Relaxed crystal structures

Mn3Ni7 (C2/m), relaxed in r2SCAN:
{"group": "C2/m", "cell": {"a": 12.917, "b": 3.61, "c": 5.018, "beta": 102.98}, "sites": [["Mn", "2a", 0, 0, 0], ["Mn", "4i", 0.1945, 0, 0.6077], ["Ni", "2c", 0, 0, 0.5], ["Ni", "4i", 0.2014, 0, 0.1035], ["Ni", "4i", 0.4008, 0, 0.6965], ["Ni", "4i", 0.3995, 0, 0.1943]]}

Tc3Ni7 (C2/m), relaxed in r2SCAN:
{"group": "C2/m", "cell": {"a": 13.008, "b": 3.554, "c": 5.131, "beta": 100.15}, "sites": [["Tc", "2a", 0, 0, 0], ["Tc", "4i", 0.2049, 0, 0.5993], ["Ni", "2c", 0, 0, 0.5], ["Ni", "4i", 0.1978, 0, 0.0902], ["Ni", "4i", 0.4029, 0, 0.7042], ["Ni", "4i", 0.4031, 0, 0.2046]]}

Re3Ni7 (C2/m), relaxed in r2SCAN:
{"group": "C2/m", "cell": {"a": 13.031, "b": 3.553, "c": 5.149, "beta": 99.73}, "sites": [["Re", "2a", 0, 0, 0], ["Re", "4i", 0.2054, 0, 0.6003], ["Ni", "2c", 0, 0, 0.5], ["Ni", "4i", 0.1968, 0, 0.0889], ["Ni", "4i", 0.4034, 0, 0.7148], ["Ni", "4i", 0.4054, 0, 0.2038]]}

Re3Ni7 (C2/m), relaxed in revTPSS:
{"group": "C2/m", "cell": {"a": 12.965, "b": 3.542, "c": 5.12, "beta": 99.94}, "sites": [["Re", "2a", 0, 0, 0], ["Re", "4i", 0.2044, 0, 0.6006], ["Ni", "2c", 0, 0, 0.5], ["Ni", "4i", 0.1974, 0, 0.0907], ["Ni", "4i", 0.403, 0, 0.7128], ["Ni", "4i", 0.4046, 0, 0.2027]]}
